Relaxed crystal structures

GaAlN2 (P3m1), relaxed in B3LYP:
{"group": "P3m1", "cell": {"a": 3.162, "c": 5.127}, "sites": [["Ga", "1a", 0, 0, 0], ["Al", "1b", "1/3", "2/3", 0.4987], ["N", "1a", 0, 0, 0.3861], ["N", "1b", "1/3", "2/3", 0.8692]]}

LiAl(CN2)2 (Pbcn), relaxed in B3LYP:
{"group": "Pbcn", "cell": {"a": 9.16, "b": 6.51, "c": 5.441}, "sites": [["Al", "4c", 0, 0.1203, 0.25], ["Li", "4c", 0, 0.6149, 0.25], ["C", "8d", 0.2532, 0.3696, 0.4126], ["N", "8d", 0.1241, 0.343, 0.3914], ["N", "8d", 0.3854, 0.4005, 0.4359]]}

LiAl(CN2)2 (Pbcn), relaxed in HSEsol:
{"group": "Pbcn", "cell": {"a": 9.125, "b": 6.364, "c": 5.345}, "sites": [["Al", "4c", 0, 0.1211, 0.25], ["Li", "4c", 0, 0.6183, 0.25], ["C", "8d", 0.2536, 0.3697, 0.4119], ["N", "8d", 0.1239, 0.3451, 0.3917], ["N", "8d", 0.3864, 0.3986, 0.434]]}

NaAl(CN2)2 (Pbcn), relaxed in B3LYP:
{"group": "Pbcn", "cell": {"a": 9.145, "b": 6.987, "c": 5.579}, "sites": [["Al", "4c", 0, 0.1104, 0.25], ["Na", "4c", 0, 0.618, 0.25], ["C", "8d", 0.2568, 0.362, 0.4053], ["N", "8d", 0.131, 0.3196, 0.3749], ["N", "8d", 0.3855, 0.4093, 0.439]]}

NaAl(CN2)2 (C2/m), relaxed in B3LYP:
{"group": "C2/m", "cell": {"a": 9.515, "b": 3.18, "c": 6.161, "beta": 100.83}, "sites": [["Al", "2a", 0, 0, 0], ["Na", "2d", 0, 0.5, 0.5], ["C", "4i", 0.2565, 0, 0.801], ["N", "4i", 0.1284, 0, 0.7709], ["N", "4i", 0.3893, 0, 0.8357]]}

NaAl(CN2)2 (Pnnm), relaxed in B3LYP:
{"group": "Pnnm", "cell": {"a": 9.139, "b": 6.124, "c": 3.18}, "sites": [["Al", "2a", 0, 0, 0], ["Na", "2d", 0, 0.5, 0.5], ["C", "4g", 0.2554, 0.3156, 0], ["N", "4g", 0.1286, 0.2652, 0], ["N", "4g", 0.3857, 0.3712, 0]]}

LiAl(CN2)2 (I-42d), relaxed in B3LYP:
{"group": "I-42d", "cell": {"a": 4.785, "c": 18.151}, "sites": [["Al", "4a", 0, 0, 0], ["Li", "4b", 0, 0, 0.5], ["C", "8d", 0.225, 0.25, 0.125], ["N", "16e", 0.2293, 0.2212, 0.0584]]}

LiAl(CN2)2 (P42/nnm), relaxed in B3LYP:
{"group": "P4_2/nnm", "origin": 1, "cell": {"a": 4.774, "c": 9.104}, "sites": [["Al", "2a", 0, 0, 0], ["Li", "2b", 0, 0, 0.5], ["C", "4e", 0.25, 0.25, 0.25], ["N", "8m", 0.2223, 0.2223, 0.1182]]}

ZnCN2 (I-4m2), relaxed in B3LYP:
{"group": "I-4m2", "cell": {"a": 3.435, "c": 9.244}, "sites": [["Zn", "2a", 0, 0, 0], ["C", "2c", 0, 0.5, 0.25], ["N", "4f", 0, 0.5, 0.118]]}

Li2ZnAl2(CN2)5 (C222), relaxed in B3LYP:
{"group": "C222", "cell": {"a": 45.56, "b": 4.789, "c": 4.82}, "sites": [["Zn", "2a", 0, 0, 0], ["Zn", "2c", 0.5, 0, 0.5], ["Al", "4e", 0.6008, 0, 0], ["Li", "4f", 0.1007, 0, 0.5], ["Al", "4f", 0.7003, 0, 0.5], ["Li", "4e", 0.2002, 0, 0], ["N", "8l", 0.0243, 0.2477, 0.2522], ["C", "8l", 0.051, 0.2639, 0.2368], ["N", "8l", 0.0776, 0.2756, 0.2259], ["N", "8l", 0.124, 0.7279, 0.2217], ["C", "8l", 0.1505, 0.7242, 0.2505], ["N", "8l", 0.177, 0.7288, 0.2794], ["N", "8l", 0.2235, 0.2791, 0.2716], ["C", "4k", 0.25, 0.25, 0.2757]]}

Li2ZnAl2(CN2)5 (C2221), relaxed in B3LYP:
{"group": "C222_1", "cell": {"a": 16.341, "b": 5.465, "c": 9.226}, "sites": [["Li", "4a", 0, 0, 0], ["Al", "4a", 0.1981, 0, 0], ["Zn", "4a", 0.4043, 0, 0], ["Al", "4a", 0.6024, 0, 0], ["Li", "4a", 0.8102, 0, 0], ["C", "4b", 0, 0.3519, 0.25], ["C", "8c", 0.2012, 0.3348, 0.2484], ["C", "8c", 0.3959, 0.3196, 0.254], ["N", "8c", 0.0128, 0.3519, 0.12], ["N", "8c", 0.1904, 0.3115, 0.1175], ["N", "8c", 0.4043, 0.3244, 0.125], ["N", "8c", 0.6132, 0.3128, 0.1127], ["N", "8c", 0.7899, 0.3582, 0.1222]]}
